Relaxed structures: Nb(110) on YTaO4(010) (M′-fergusonite structure)

The metal film is strained to fit the substrate, and the learned potential PET-MAD placed it. DFT then relaxed the substrate's upper half and the film's two nearest planes, with the rest of the film rigid.

The substrate's slab alone (32 O, 8 Ta and 8 Y atoms), relaxed in r2SCAN+rVV10:
48
Lattice="-5.2912 0 0 1.1431 -10.1411 0 0 0 30.025" pbc="T T F"
O -1.434 -8.698 5.5
O 0.503 -6.514 5.5
O -2.006 -3.627 5.5
O -0.068 -1.444 5.5
Y -3.397 -5.071 6.436
Y -3.968 0 6.436
Ta -0.465 -7.606 6.614
Ta -1.037 -2.535 6.614
O 0.927 -8.823 7.355
O -1.857 -6.388 7.354
O 0.355 -3.753 7.355
O -2.429 -1.318 7.354
O -1.702 -8.773 8.156
O -4.52 -6.439 8.155
O -2.273 -3.702 8.156
O -5.092 -1.368 8.155
Ta -3.111 -7.606 8.85
Ta -3.683 -2.535 8.85
Y -0.751 -5.071 9.198
Y -1.323 0 9.198
O -3.773 -8.864 10.042
O -2.449 -6.348 10.042
O -4.345 -3.793 10.042
O -3.02 -1.277 10.042
O -1.147 -8.867 10.966
O 0.215 -6.344 10.966
O -1.718 -3.797 10.966
O -0.357 -1.274 10.966
Y -3.397 -5.071 11.794
Y -3.969 0 11.794
Ta -0.466 -7.606 12.148
Ta -1.037 -2.535 12.148
O 0.946 -8.773 12.835
O -1.878 -6.439 12.835
O 0.375 -3.703 12.835
O -2.449 -1.368 12.835
O -1.717 -8.821 13.648
O -4.506 -6.391 13.648
O -2.288 -3.75 13.648
O -5.078 -1.321 13.648
Ta -3.112 -7.606 14.384
Ta -3.683 -2.536 14.384
Y -0.752 -5.071 14.562
Y -1.323 0 14.562
O -4.08 -8.7 15.496
O -2.143 -6.513 15.496
O -4.652 -3.629 15.496
O -2.715 -1.442 15.496

The strained film alone (28 Nb atoms), relaxed in r2SCAN+rVV10:
28
Lattice="-5.2912 0 0 1.1431 -10.1411 0 0 0 30.025" pbc="T T F"
Nb -2.727 -9.22 17.845
Nb 0.134 -7.772 17.845
Nb -2.297 -6.323 17.845
Nb -4.728 -4.874 17.845
Nb -1.868 -3.425 17.845
Nb -4.299 -1.977 17.845
Nb -1.439 -0.528 17.845
Nb -4.157 -9.947 20.074
Nb -1.297 -8.498 20.074
Nb -3.728 -7.049 20.074
Nb -0.867 -5.6 20.074
Nb -3.298 -4.152 20.074
Nb -0.438 -2.703 20.074
Nb -2.869 -1.254 20.074
Nb -2.725 -9.222 22.413
Nb 0.135 -7.774 22.413
Nb -2.296 -6.325 22.413
Nb -4.727 -4.876 22.413
Nb -1.866 -3.428 22.413
Nb -4.298 -1.979 22.413
Nb -1.437 -0.53 22.413
Nb -4.155 -9.947 24.743
Nb -1.295 -8.498 24.743
Nb -3.726 -7.049 24.743
Nb -0.866 -5.601 24.743
Nb -3.297 -4.152 24.743
Nb -0.436 -2.703 24.743
Nb -2.867 -1.254 24.743
